Relaxed structures: R-3 MnTiO3(01-12) on Cmce Bi2TeO6(010)

1 cell of MnTiO3(01-12) on 1 of Bi2TeO6(010), with [2-1-10] along [100]; the film is strained by +4.9% and −3.4% in the plane and −0.5% along its normal. The learned potential PET-MAD placed the film on the substrate, for up to three pairs of terminations. DFT then relaxed up to 6 Å on each side of the interface, with the rest of the substrate held and the rest of the film rigid, and the same atoms of each slab alone.

The interface (12 Bi, 10 Mn, 66 O, 6 Te and 10 Ti atoms), relaxed in r2SCAN+rVV10:
104
Lattice="5.362 0 0 0 5.3732 0 0 0 56" pbc="T T F"
O 1.271 0.973 6.573
O 3.954 1.718 6.571
Bi 2.907 0.309 7.621
Bi 0.225 2.377 7.63
O 5.21 0.562 8.895
O 2.529 2.119 8.898
O 4.227 3.772 10.213
O 1.545 4.286 10.212
Te 5.325 0.004 10.704
Te 2.643 2.679 10.705
O 3.744 1.099 11.171
O 1.063 1.587 11.168
O 2.681 3.08 12.541
O 0 4.98 12.541
Bi 0 2.739 13.555
Bi 2.681 5.321 13.555
O 1.341 4.03 14.823
O 4.021 4.03 14.823
O 1.341 1.343 14.861
O 4.021 1.343 14.861
Bi 0 0.052 16.129
Bi 2.681 2.635 16.129
O 2.681 0.393 17.143
O 0 2.293 17.143
O 1.341 4.03 18.523
O 4.021 4.03 18.523
Te 2.681 0 18.965
Te 0 2.687 18.965
O 1.341 1.343 19.407
O 4.021 1.343 19.407
O 0 3.08 20.787
O 2.681 4.98 20.787
Bi 2.681 2.739 21.801
Bi 0 5.321 21.801
O 1.341 1.343 23.107
O 4.021 1.343 23.107
O 1.341 4.03 23.069
O 4.021 4.03 23.069
Bi 2.681 0.052 24.375
Bi 0 2.635 24.375
O 0 0.393 25.389
O 2.681 2.293 25.389
O 1.069 3.774 26.831
O 3.77 4.247 26.793
Te 2.643 2.675 27.218
Te 5.34 5.369 27.214
O 1.58 1.042 27.612
O 4.222 1.572 27.679
O 2.597 3.085 29.046
O 5.205 4.923 29.038
Bi 3.707 1.223 30.407
Bi 1.228 4.156 30.584
O 1.616 0.942 30.888
O 3.424 4.408 31.181
O 4.419 2.049 32.378
O 0.201 4.706 32.69
Mn 1.017 1.286 32.857
Ti 3.835 3.9 32.923
O 2.146 2.825 33.57
O 2.738 5.256 33.7
Ti 1.127 4.174 34.425
Mn 3.824 1.408 34.465
O 4.74 3.402 34.72
O 0.427 0.708 34.901
O 1.812 4.266 36.16
O 2.872 1.559 36.33
Ti 1.138 0.834 36.626
Mn 3.774 3.53 36.563
O 0.061 2.167 37.354
O 4.865 5.056 37.41
Ti 3.792 1.004 38.151
Mn 1.129 3.753 38.174
O 2.048 0.27 38.416
O 3.12 2.997 38.623
O 4.489 1.137 39.867
O 0.196 3.86 40.076
Mn 1.115 0.376 40.317
Ti 3.815 3.126 40.339
O 2.747 4.475 41.068
O 2.178 1.925 41.155
Mn 3.81 0.649 41.907
Ti 1.111 3.273 41.884
O 4.729 2.539 42.148
O 0.439 5.266 42.355
O 1.808 3.407 43.6
O 2.877 0.757 43.809
Mn 3.796 2.646 44.05
Ti 1.134 0.022 44.072
O 0.066 1.372 44.801
O 4.859 4.195 44.888
Ti 3.799 0.175 45.582
Mn 1.14 2.919 45.551
O 2.036 4.84 45.878
O 3.063 2.139 46.032
O 4.532 0.296 47.256
O 0.213 2.917 47.348
Mn 1.173 5.066 47.738
Ti 3.671 2.236 47.783
O 2.776 3.682 48.494
O 2.274 1.155 48.617
Ti 0.885 2.644 49.032
Mn 3.971 5.183 49.153
O 4.788 1.668 49.462
O 0.364 4.283 49.55

The strained slab of R-3 MnTiO3(01-12) alone (10 Mn, 30 O and 10 Ti atoms), relaxed in r2SCAN+rVV10:
50
Lattice="5.362 0 0 0 5.3732 0 0 0 30.24" pbc="T T F"
O 4.492 2.137 6.545
O 0.137 4.745 6.686
Mn 0.925 1.282 6.91
Ti 4.016 3.786 7.123
O 2.676 5.237 7.507
O 2.129 2.748 7.678
Mn 3.765 1.314 8.449
Ti 1.228 4.209 8.36
O 4.739 3.513 8.806
O 0.41 0.755 8.926
O 1.842 4.302 10.124
O 2.881 1.557 10.333
Ti 1.128 0.85 10.626
Mn 3.766 3.531 10.618
O 0.061 2.181 11.375
O 4.878 5.066 11.426
Ti 3.788 1.01 12.147
Mn 1.126 3.759 12.17
O 2.045 0.276 12.412
O 3.117 3.003 12.619
O 4.485 1.144 13.864
O 0.192 3.867 14.072
Mn 1.111 0.383 14.313
Ti 3.811 3.132 14.335
O 2.743 4.481 15.064
O 2.175 1.932 15.151
Mn 3.807 0.656 15.903
Ti 1.107 3.28 15.88
O 4.726 2.546 16.145
O 0.436 5.273 16.352
O 1.804 3.414 17.597
O 2.873 0.763 17.805
Mn 3.792 2.653 18.046
Ti 1.13 0.029 18.068
O 0.062 1.378 18.797
O 4.856 4.202 18.884
Mn 1.137 2.925 19.547
Ti 3.795 0.181 19.578
O 2.032 4.846 19.874
O 3.059 2.146 20.028
O 4.529 0.303 21.252
O 0.21 2.924 21.344
Mn 1.169 5.073 21.734
Ti 3.668 2.242 21.779
O 2.772 3.689 22.49
O 2.27 1.162 22.613
Ti 0.882 2.65 23.028
Mn 3.967 5.19 23.149
O 4.784 1.675 23.458
O 0.36 4.29 23.546
